Relaxed surfaces of WBO4 (Amm2)

Miller indices refer to the conventional cell with roughly a = 5.8 Å, b = 5.2 Å, c = 7.4 Å. A slab's termination, or an adsorbate's site, needn't be the most stable one. Unless it was free, the lattice is the bulk crystal's, which may come from another functional.

A (011) slab (6 B, 24 O and 6 W atoms), relaxed in r2SCAN with the first 12 atoms held:
36
Lattice="4.6235 0 0 0 5.7815 0 0 0 26.4743" pbc="T T F"
B 0.599 0 11.709
O 2.489 2.891 11.955
O 2.001 0 12.174
O 4.559 1.175 12.172
O 4.559 4.607 12.172
W 3.041 1.342 13.23
W 3.041 4.44 13.23
O 4.047 2.891 14.19
O 1.547 1.725 14.272
O 1.547 4.056 14.272
O 3.673 0 14.572
B 0.84 2.891 14.766
B 2.133 0 7.674
O 1.465 1.174 7.715
O 1.465 4.608 7.715
O 3.516 0 7.793
O 4.138 2.891 7.817
W 4.586 1.381 8.902
W 4.586 4.4 8.902
O 1.002 2.891 9.881
O 3.099 1.703 9.962
O 3.099 4.079 9.962
O 0.639 0 10.226
B 2.401 2.891 10.438
B 3.623 0 16.027
O 0.884 2.891 16.301
O 0.395 0 16.515
O 2.971 1.186 16.488
O 2.971 4.595 16.488
W 1.468 1.281 17.558
W 1.468 4.5 17.558
O 2.48 2.891 18.476
O 4.564 1.726 18.641
B 3.864 2.891 18.624
O 4.564 4.056 18.641
O 2.019 0 18.89

A (010) slab (10 B, 40 O and 10 W atoms), relaxed in r2SCAN:
60
Lattice="5.7815 0 0 0 7.5846 0 0 0 28.2424" pbc="T T F"
O 0 4.239 7.39
O 2.891 3.527 7.612
O 1.185 1.84 8.725
O 4.596 1.84 8.725
W 1.328 3.772 8.714
W 4.454 3.772 8.714
O 1.71 5.664 8.872
O 4.071 5.664 8.872
B 0 1.295 9.067
B 2.891 6.186 9.269
O 0 0.224 9.984
O 2.891 3.521 10.202
O 0 4.021 10.221
O 2.891 7.252 10.196
O 1.729 1.795 11.45
O 4.052 1.795 11.45
B 2.891 2.711 11.409
B 0 4.885 11.422
O 1.165 5.726 11.462
O 4.617 5.726 11.462
W 1.331 7.575 11.511
W 4.45 7.575 11.511
O 0 4.017 12.639
O 2.891 3.498 12.761
O 2.891 7.299 12.853
O 0 0.23 12.959
B 0 1.133 14.121
O 1.176 1.928 14.121
O 4.605 1.928 14.121
W 1.344 3.782 14.121
W 4.438 3.782 14.121
O 1.723 5.604 14.121
O 4.059 5.604 14.121
B 2.891 6.46 14.121
O 0 0.23 15.283
O 2.891 7.299 15.389
O 2.891 3.498 15.482
O 0 4.017 15.604
W 1.331 7.575 16.732
W 4.45 7.575 16.732
O 1.729 1.795 16.793
O 4.052 1.795 16.793
B 2.891 2.711 16.834
B 0 4.885 16.82
O 1.165 5.726 16.78
O 4.617 5.726 16.78
O 2.891 3.521 18.041
O 0 4.021 18.022
O 2.891 7.252 18.046
O 0 0.224 18.258
B 2.891 6.186 18.973
B 0 1.295 19.175
O 1.71 5.664 19.371
O 4.071 5.664 19.371
O 1.185 1.84 19.517
O 4.596 1.84 19.517
W 1.328 3.772 19.528
W 4.454 3.772 19.528
O 2.891 3.527 20.63
O 0 4.239 20.852

A (111) slab (8 B, 32 O and 8 W atoms), relaxed in r2SCAN with the first 16 atoms held:
48
Lattice="4.6235 0 0 1.5975 7.2285 0 0 0 28.5604" pbc="T T F"
W 4.639 1.08 11.787
O 2.244 6.43 12.054
O 3.145 0.761 12.851
O 1.533 4.326 12.901
B 2.197 5.544 13.235
O 1.021 1.743 13.484
W 4.639 3.558 13.646
O 3.598 5.265 13.607
B 2.438 1.397 13.945
O 3.145 2.625 14.25
O 1.533 6.205 14.31
O 2.489 0.48 15.167
W 4.639 5.704 15.257
O 5.27 3.826 15.525
O 3.145 5.385 16.321
O 4.559 1.722 16.371
O 5.2 3.163 6.724
W 1.206 3.433 8.269
O 1.362 5.288 8.346
O 2.227 1.929 8.614
O 4.461 3.253 9.396
O 3.118 6.976 9.397
B 2.233 0.98 9.712
O 3.618 0.6 10.125
W 1.713 6.036 10.137
O 2.602 4.337 10.283
B 3.965 4.031 10.579
O 4.769 5.205 10.755
O 1.534 1.557 10.864
O 4.111 3.09 11.764
B 5.234 2.939 16.677
O 5.647 6.366 16.973
W 3.049 0.942 17.11
O 2.003 2.65 17.079
B 2.424 6.039 17.364
O 1.551 0.005 17.753
O 4.564 3.594 17.787
O 2.462 5.085 18.614
W 3.071 3.054 18.714
O 3.764 1.167 19.036
O 1.53 2.801 19.851
B 3.844 0.16 20.056
O 4.019 3.83 20.34
O 4.207 6.756 20.252
W 2.582 5.928 20.4
B 5.372 3.735 20.486
O 0.123 0.208 21.118
O 1.422 4.71 21.214

A (122) slab (12 B, 48 O and 12 W atoms), relaxed in r2SCAN with the first 27 atoms held:
72
Lattice="4.6235 0 0 1.5975 12.3503 0 0 0 27.9018" pbc="T T F"
O 3.598 11.201 11.868
O 0.647 4.946 12.081
O 6.156 12.301 12.279
O 3.145 6.666 12.407
W 4.639 9.574 12.385
O 2.489 1.634 12.678
O 1.021 7.786 12.739
O 3.145 8.848 13.226
B 2.438 7.584 13.279
W 4.639 12.086 13.328
O 4.559 3.165 13.484
B 0.599 4.427 13.463
O 2.001 4.264 13.899
O 5.27 10.359 14.113
O 4.559 5.364 14.31
W 3.041 2.636 14.416
O 3.145 12.079 14.439
O 2.489 7.047 14.709
O 4.047 0.849 14.77
B 0.84 0.647 15.31
O 1.547 1.911 15.257
W 3.041 5.149 15.359
O 4.559 8.578 15.516
B 5.223 9.84 15.494
O 2.001 9.677 15.93
O 3.673 3.421 16.144
O 4.559 10.777 16.341
O 2.986 11.629 7.185
B 2.083 0.412 7.58
O 3.473 0.36 7.686
O 1.429 1.503 8.032
W 1.612 11.139 8.448
O 4.106 3.094 8.805
O 2.552 9.455 8.903
O 4.688 10.318 9.077
W 4.552 1.234 9.254
O 1.463 4.746 9.304
B 3.748 9.412 9.507
B 2.139 5.845 9.68
O 3.525 5.793 9.781
O 1.468 6.944 10.128
O 2.338 11.903 10.055
W 4.573 4.076 10.321
O 3.061 1.207 10.385
O 4.062 8.613 10.633
O 0.984 2.358 10.716
O 3.089 3.451 11.231
B 2.395 2.154 11.256
W 4.62 6.655 11.321
O 1.524 10.117 11.432
B 2.205 11.367 11.455
O 1.537 5.141 16.425
W 3.046 8.059 16.495
O 0.881 0.144 16.748
O 4.035 6.268 16.777
B 0.803 6.061 17.3
O 1.55 7.302 17.296
W 3.067 10.459 17.388
B 3.769 2.947 17.536
O 2.983 1.749 17.669
O 0.52 2.767 17.895
O 3.672 8.846 18.179
W 1.409 1.169 18.432
O 3.235 3.987 18.45
O 1.529 10.537 18.537
O 0.805 5.482 18.653
O 4.073 11.702 18.797
B 5.449 11.628 18.928
O 4.574 0.362 19.351
W 1.757 4.137 19.464
O 1.682 2.289 19.968
O 2.225 4.829 20.932
